Relaxed structures: Fm-3m CaF2(111) on P63/mmc YSF(0001)

2 cells of CaF2(111) on 2 of YSF(0001), with [10-1] along [1-210]; the film is strained by +4.9% and +4.9% in the plane and −4.4% along its normal. The learned potential PET-MAD placed the film on the substrate, for up to three pairs of terminations. DFT then relaxed up to 6 Å on each side of the interface, with the rest of the substrate held and the rest of the film rigid, and the same atoms of each slab alone.

The interface (12 Ca, 36 F, 12 S and 12 Y atoms), relaxed in r2SCAN+rVV10:
72
Lattice="2.0133 3.4872 0 -6.04 3.4872 0 0 0 57.6" pbc="T T F"
F -4.237 2.468 7.239
F -0.243 0.143 7.311
Y -4.265 4.778 7.614
S -4.038 4.656 10.124
S 0.027 4.632 10.183
Y -1.958 3.451 11.557
Y 1.96 3.517 11.64
S -4.027 2.325 13.042
S 0 2.325 13.042
F 0 0 15.777
F -2.013 1.162 15.777
Y -4.027 2.325 15.777
Y 0 2.325 15.777
F -2.013 3.487 15.777
F -4.027 4.65 15.777
S -4.027 2.325 18.512
S 0 2.325 18.512
Y 0 0 19.954
Y -2.013 3.487 19.954
S -2.013 1.162 21.396
S -4.027 4.65 21.396
F 0 0 24.131
Y -2.013 1.162 24.131
F -4.027 2.325 24.131
F 0 2.325 24.131
F -2.013 3.487 24.131
Y -4.027 4.65 24.131
S -3.976 4.592 26.846
S -0.083 4.67 26.891
Y 1.978 3.478 28.197
Y -2.009 3.455 28.413
S 0.059 2.26 29.728
S -2.133 5.85 29.823
Y -4.193 4.702 31.673
F -3.848 6.827 32.23
F -2.511 3.733 32.39
F -4.487 4.868 33.811
F -0.2 4.713 34.139
Ca -2.131 3.503 34.609
Ca 1.704 3.615 34.699
F -2.341 5.951 35.284
F -0.198 2.387 35.422
F -2.266 3.579 36.896
F 1.755 3.582 36.975
Ca -2.269 5.904 37.608
Ca -0.255 2.417 37.671
F -4.27 4.735 38.339
F -0.267 4.748 38.343
F -0.256 2.415 39.93
F -2.27 5.902 39.93
Ca -4.283 4.74 40.632
Ca -0.257 4.74 40.632
F -2.269 3.578 41.334
F 1.757 3.578 41.334
F -4.283 4.74 42.925
F -0.256 4.74 42.925
Ca -2.27 3.578 43.627
Ca 1.757 3.578 43.627
F -0.256 2.415 44.329
F -2.269 5.902 44.329
F -2.268 3.576 45.922
F 1.758 3.576 45.922
Ca -0.261 2.415 46.627
Ca -2.274 5.902 46.627
F -4.28 4.74 47.338
F -0.253 4.74 47.338
F -0.25 2.415 48.897
F -2.263 5.902 48.897
Ca -4.281 4.737 49.615
Ca -0.254 4.737 49.615
F -2.262 3.58 50.334
F 1.765 3.58 50.334

The strained slab of Fm-3m CaF2(111) alone (12 Ca and 24 F atoms), relaxed in r2SCAN+rVV10:
36
Lattice="2.0133 3.4872 0 -6.04 3.4872 0 0 0 30.24" pbc="T T F"
F -4.293 4.728 6.947
F -0.265 4.731 6.949
Ca -2.281 3.567 7.646
Ca 1.747 3.567 7.646
F -0.266 2.404 8.357
F -2.28 5.892 8.357
F -2.28 3.567 9.914
F 1.746 3.567 9.915
Ca -0.268 2.405 10.629
Ca -2.282 5.892 10.629
F -4.294 4.73 11.332
F -0.268 4.73 11.332
F -0.269 2.405 12.923
F -2.282 5.893 12.923
Ca -4.296 4.73 13.625
Ca -0.269 4.73 13.625
F -2.282 3.568 14.327
F 1.744 3.568 14.327
F -4.295 4.73 15.918
F -0.269 4.73 15.918
Ca -2.283 3.568 16.619
Ca 1.744 3.568 16.619
F -0.269 2.405 17.321
F -2.282 5.893 17.321
F -2.281 3.566 18.915
F 1.746 3.566 18.915
Ca -0.274 2.405 19.619
Ca -2.287 5.892 19.619
F -4.292 4.73 20.331
F -0.266 4.73 20.331
F -0.263 2.405 21.89
F -2.276 5.892 21.89
Ca -4.293 4.727 22.608
Ca -0.267 4.727 22.608
F -2.275 3.571 23.327
F 1.752 3.571 23.327
